Relaxed structures from a DFT study of the aqueous equilibrium [In(C4H5O6)(H2O)5]²⁺ ⇌ [In(C4H4O6)(H2O)4]⁺ + H2O + H⁺; ligand, in any protonation state: L-tartrate

They can include metastable forms and fragments. Learned potentials proposed many of the starting structures.

A dissolved species (4 C, 13 H, 1 In and 10 O atoms, charge +2, singlet), relaxed in B3LYP-D4 in a continuum of water:
28
pbc="F F F"
In 0.044 -1.517 -0.603
O 1.209 1.931 1.959
C 0.274 2.634 1.606
O -0.091 3.739 2.223
C -0.64 2.28 0.424
O -1.672 1.42 0.893
C 0.141 1.587 -0.7
O 0.927 0.487 -0.223
C -0.831 1.091 -1.789
O -0.98 -0.183 -1.916
O -1.42 1.93 -2.469
H -1.072 3.203 0.014
H 0.813 2.329 -1.157
O -1.018 -3.318 -1.261
O 1.309 -2.546 0.871
O -1.426 -1.226 0.996
O 1.591 -1.96 -2.125
H 1.291 0.723 0.668
H 0.474 3.903 3.005
H -2.346 1.925 1.376
H -0.888 -3.542 -2.201
H -0.808 -4.127 -0.76
H 2.256 -2.576 0.642
H 1.258 -2.188 1.775
H -1.556 -0.243 1.106
H -1.165 -1.578 1.864
H 2.335 -1.331 -2.142
H 1.988 -2.848 -2.076

A dissolved species (4 C, 15 H, 1 In and 11 O atoms, charge +2, singlet), relaxed in B3LYP-D4 in a continuum of water:
31
pbc="F F F"
In -0.542 -1.076 -0.024
O 2.237 3.011 -1.468
C 1.882 1.756 -1.273
O 1.869 0.912 -2.152
C 1.51 1.502 0.19
O 1.393 0.119 0.466
C 0.151 2.113 0.552
O -0.816 1.264 -0.066
C -0.004 2.246 2.092
O 0.701 3.126 2.619
O -0.824 1.49 2.692
H 2.289 1.961 0.815
H 0.078 3.125 0.13
O -1.643 -3.066 -0.18
O -2.495 -0.611 -1.074
O -1.291 -0.888 1.975
O 0.39 -1.296 -1.97
O 1.052 -2.512 0.74
H -1.443 -3.678 0.549
H -1.162 0.096 2.277
H -0.239 -1.314 -2.712
H 0.974 -2.706 1.691
H -2.972 -1.393 -1.401
H 2.238 -0.356 0.396
H 0.996 -0.516 -2.122
H 1.042 -3.378 0.296
H -2.429 0 -1.828
H -1.718 1.564 0.137
H 2.455 3.167 -2.409
H -1.444 -3.561 -0.995
H -2.236 -1.098 2.058

A dissolved species (4 C, 15 H, 1 In and 11 O atoms, charge +2, singlet), relaxed in B3LYP-D4 in a continuum of water:
31
pbc="F F F"
In -0.544 -1.071 0.003
O 2.354 3.002 -1.447
C 1.936 1.766 -1.255
O 1.911 0.917 -2.13
C 1.499 1.542 0.195
O 1.382 0.167 0.5
C 0.113 2.145 0.464
O -0.803 1.249 -0.162
C -0.121 2.346 1.986
O 0.529 3.276 2.501
O -0.942 1.591 2.587
H 2.239 2.028 0.846
H 0.042 3.136 -0.008
O -1.499 -3.111 -0.243
O -2.615 -0.592 -0.84
O -1.255 -0.845 2.007
O 0.215 -1.121 -2.021
O 1.078 -2.463 0.793
H -0.893 -3.871 -0.259
H -1.19 0.16 2.254
H 0.931 -0.432 -2.122
H 0.829 -2.943 1.602
H -3.339 -1.13 -0.475
H 2.234 -0.299 0.492
H 0.594 -1.976 -2.288
H 1.372 -3.143 0.162
H -2.676 -0.687 -1.806
H -1.723 1.545 -0.061
H 2.598 3.142 -2.384
H -2.075 -3.209 -1.021
H -2.18 -1.12 2.13

A dissolved species (4 C, 15 H, 1 In and 11 O atoms, charge +2, singlet), relaxed in B3LYP-D4 in a continuum of water:
31
pbc="F F F"
In 1.549 -0.693 -0.088
O -2.833 -0.013 -1.555
C -2.03 0.896 -1.032
O -1.028 1.308 -1.598
C -2.504 1.389 0.337
O -1.737 2.479 0.776
C -2.406 0.294 1.442
O -3.252 -0.806 1.212
C -0.936 -0.13 1.598
O -0.478 -0.78 0.585
O -0.287 0.182 2.607
H -3.574 1.642 0.236
H -2.738 0.766 2.375
O 0.752 -0.83 -2.144
O 2.177 -0.567 2.012
O 1.394 1.51 -0.328
O 1.772 -2.887 -0.082
O 3.642 -0.523 -0.754
H -2.486 -0.326 -2.414
H -1.888 3.243 0.198
H -2.996 -1.261 0.393
H 1.422 -0.762 -2.846
H 0.109 -0.102 -2.3
H 1.347 -0.242 2.473
H 2.888 0.068 2.204
H 1.465 2.004 0.507
H 0.497 1.71 -0.693
H 1.782 -3.304 -0.962
H 2.555 -3.227 0.387
H 3.838 0.256 -1.305
H 3.984 -1.294 -1.24

A dissolved species (4 C, 17 H, 1 In and 12 O atoms, charge +2, singlet), relaxed in B3LYP-D4 in a continuum of water:
34
pbc="F F F"
In -0.51 1.423 0.738
O -0.58 0.22 -1.12
C -0.976 -0.974 -1.306
O -1.983 -1.505 -0.796
C -0.095 -1.832 -2.223
O -0.632 -3.134 -2.361
C 1.352 -1.978 -1.674
O 2.038 -0.756 -1.768
C 1.351 -2.527 -0.243
O 0.744 -3.691 -0.074
O 1.865 -1.948 0.699
H -0.015 -1.329 -3.2
H 1.834 -2.741 -2.31
O 1.588 1.361 -0.124
O -2.52 0.393 0.928
O 0.769 2.741 2.168
O 0.21 -0.17 2.1
O -1.867 2.803 1.97
O -0.851 3.105 -0.666
H -1.528 -3.113 -1.972
H 2.994 -0.922 -1.793
H 0.269 -3.95 -0.901
H 2.31 1.369 0.524
H 1.731 0.563 -0.698
H -2.727 0.08 1.825
H -2.499 -0.414 0.335
H 1.28 3.432 1.712
H 1.424 2.221 2.665
H -0.502 -0.728 2.458
H 0.838 -0.786 1.655
H -2.737 2.46 2.232
H -1.437 3.125 2.781
H -0.996 3.97 -0.245
H -0.141 3.233 -1.319

A dissolved species (4 C, 15 H, 1 In and 11 O atoms, charge +2, singlet), relaxed in B3LYP-D4 in a continuum of water:
31
pbc="F F F"
In -1.118 -1.321 0.988
O 3.614 2.457 -1.624
C 2.385 2.935 -1.764
O 2.096 3.874 -2.479
C 1.334 2.185 -0.946
O 1.888 1.255 -0.035
C 0.309 1.531 -1.914
O 0.929 0.571 -2.737
C -0.797 0.927 -1.047
O -0.694 -0.343 -0.868
O -1.638 1.668 -0.518
H 0.807 2.943 -0.348
H -0.119 2.323 -2.544
O 0.34 -2.906 0.483
O -1.562 -2.269 2.925
O -2.589 0.238 1.48
O 0.47 -0.08 1.882
O -2.682 -2.6 0.093
H 4.236 2.967 -2.179
H 2.398 0.578 -0.513
H 0.855 -0.292 -2.292
H 1.243 -2.743 0.809
H 0.107 -3.807 0.768
H -1.661 -1.646 3.668
H -0.913 -2.935 3.215
H -3.515 -0.057 1.427
H -2.453 0.914 0.75
H 1.097 -0.549 2.459
H 1.01 0.423 1.213
H -2.806 -3.472 0.509
H -2.572 -2.767 -0.86

A dissolved species (4 C, 17 H, 1 In and 12 O atoms, charge +2, singlet), relaxed in B3LYP-D4 in a continuum of water:
34
pbc="F F F"
In -0.567 1.644 -0.042
O -0.054 -0.028 -1.327
C -0.463 -1.236 -1.285
O -1.608 -1.615 -0.98
C 0.596 -2.3 -1.591
O 0.007 -3.515 -1.976
C 1.535 -2.506 -0.359
O 2.299 -1.339 -0.152
C 0.743 -2.876 0.897
O 0.509 -4.175 0.981
O 0.356 -2.072 1.727
H 1.244 -1.941 -2.404
H 2.186 -3.355 -0.614
O 1.681 1.285 0.332
O -2.619 0.659 -0.148
O -0.125 3.355 1.355
O -0.647 0.463 1.885
O -2.083 3.225 -0.699
O 0.426 2.766 -1.741
H -0.878 -3.561 -1.572
H 3.088 -1.559 0.369
H -0.042 -4.372 1.765
H 1.97 1.472 1.24
H 1.868 0.324 0.181
H -3.055 0.605 0.719
H -2.434 -0.284 -0.432
H -0.912 3.742 1.778
H 0.493 3.149 2.078
H -0.125 0.882 2.589
H -0.252 -0.437 1.767
H -2.976 3.095 -0.338
H -1.854 4.155 -0.53
H 0.307 3.731 -1.736
H 1.387 2.62 -1.737

A dissolved species with 12 outer waters (4 C, 39 H, 1 In and 23 O atoms, charge +2, singlet), relaxed in B3LYP-D4 in a continuum of water:
67
pbc="F F F"
In 0.777 -0.386 0.81
O -3.733 -1.367 -0.356
C -3.128 -0.232 -0.569
O -2.392 -0.011 -1.533
C -3.461 0.862 0.45
O -2.61 1.976 0.298
C -3.364 0.402 1.922
O -4.261 -0.641 2.248
C -1.914 0.006 2.262
O -1.308 -0.68 1.368
O -1.409 0.372 3.342
H -4.515 1.139 0.267
H -3.633 1.261 2.55
O 0.179 -0.845 -1.271
O 1.231 -0.027 2.925
O 0.133 1.722 0.384
O 1.117 -2.512 1.149
O 2.792 0.234 0.297
H -3.402 -2.15 -0.978
H -2.778 2.398 -0.583
H -4.183 -1.339 1.572
H 0.759 -0.46 -1.996
H -0.736 -0.516 -1.441
H 0.344 0.16 3.33
H 1.815 0.776 3.085
H 0.341 2.39 1.102
H -0.852 1.779 0.266
H 0.673 -3.061 0.455
H 2.077 -2.818 1.2
H 2.774 0.991 -0.342
H 3.435 -0.449 -0.064
O 2.191 2.238 -1.419
H 1.348 2.322 -0.921
H 2.565 3.129 -1.491
O 0.598 3.525 2.271
H -0.159 3.446 2.915
H 0.605 4.445 1.967
O 1.733 0.194 -3.127
H 1.969 1.041 -2.674
H 1.288 0.441 -3.952
O -3.031 2.8 -2.246
H -2.719 1.927 -2.542
H -2.392 3.433 -2.609
O 2.702 2.137 3.297
H 3.449 2.146 2.678
H 2.045 2.774 2.923
O 3.607 -3.331 1.215
H 4.045 -3.145 2.06
H 4.039 -2.733 0.557
O -1.472 3.078 3.932
H -1.552 2.103 3.828
H -1.287 3.22 4.872
O 4.487 -1.548 -0.649
H 5.412 -1.257 -0.658
H 4.228 -1.695 -1.602
O -2.483 -1.571 -3.875
H -2.406 -0.939 -3.127
H -1.596 -1.604 -4.267
O -0.258 -3.559 -0.978
H 0.221 -4.187 -1.54
H -0.051 -2.667 -1.338
O 3.657 -1.785 -3.18
H 3.194 -2.616 -3.367
H 2.963 -1.085 -3.228
O -2.924 -3.29 -1.776
H -2.767 -2.86 -2.651
H -2.019 -3.5 -1.446

A dissolved species with 12 outer waters (4 C, 41 H, 1 In and 24 O atoms, charge +2, singlet), relaxed in B3LYP-D4 in a continuum of water:
70
pbc="F F F"
In -0.23 1.43 -0.254
O -0.456 -0.005 -2.009
C -1.164 -1.038 -2.157
O -2.358 -1.173 -1.795
C -0.477 -2.23 -2.838
O -1.36 -3.331 -2.957
C 0.784 -2.709 -2.063
O 1.792 -1.743 -2.105
C 0.422 -3.117 -0.63
O -0.494 -4.066 -0.523
O 0.92 -2.627 0.371
H -0.129 -1.899 -3.83
H 1.11 -3.634 -2.571
O 1.802 0.727 -0.952
O -2.469 1.229 -0.592
O 1.369 2.576 1.083
O -0.102 -0.134 1.26
O -1.246 2.841 1.233
O -0.125 3.062 -1.681
H -2.253 -3.003 -2.733
H 2.685 -2.151 -1.898
H -0.911 -4.232 -1.406
H 2.507 0.722 -0.262
H 1.751 -0.184 -1.332
H -3.003 1.279 0.242
H -2.644 0.345 -1.005
H 1.675 3.363 0.576
H 2.168 2.03 1.254
H -0.953 -0.421 1.712
H 0.322 -0.953 0.931
H -2.06 2.451 1.654
H -0.614 3.035 1.944
H 0.571 3.715 -1.414
H 0.115 2.741 -2.607
O 4.139 -2.73 -1.42
H 4.879 -2.251 -1.824
H 4.112 -2.435 -0.477
O 1.823 4.666 -0.662
H 2.661 4.721 -1.149
H 1.609 5.58 -0.412
O 3.528 0.817 1.16
H 3.598 -0.171 1.245
H 4.425 1.136 0.979
O 4.461 -3.298 3.262
H 3.988 -3.112 4.088
H 4.394 -4.26 3.155
O -5.814 2.327 2.888
H -6.487 1.635 2.98
H -5.707 2.706 3.794
O 3.543 -1.874 1.108
H 3.827 -2.407 1.89
H 2.614 -2.122 0.927
O 0.428 2.209 -4.107
H 0.851 2.88 -4.663
H 1.014 1.411 -4.165
O 1.995 -0.03 -4.351
H 2.937 0.186 -4.422
H 1.931 -0.644 -3.587
O -3.017 -2.707 0.469
H -2.321 -3.386 0.457
H -2.84 -2.188 -0.345
O -2.337 -0.957 2.394
H -2.225 -1.41 3.243
H -2.639 -1.649 1.743
O -3.431 1.497 1.906
H -3.189 0.609 2.253
H -4.31 1.756 2.284
O -5.472 3.456 5.387
H -4.984 2.885 6.001
H -4.932 4.261 5.325
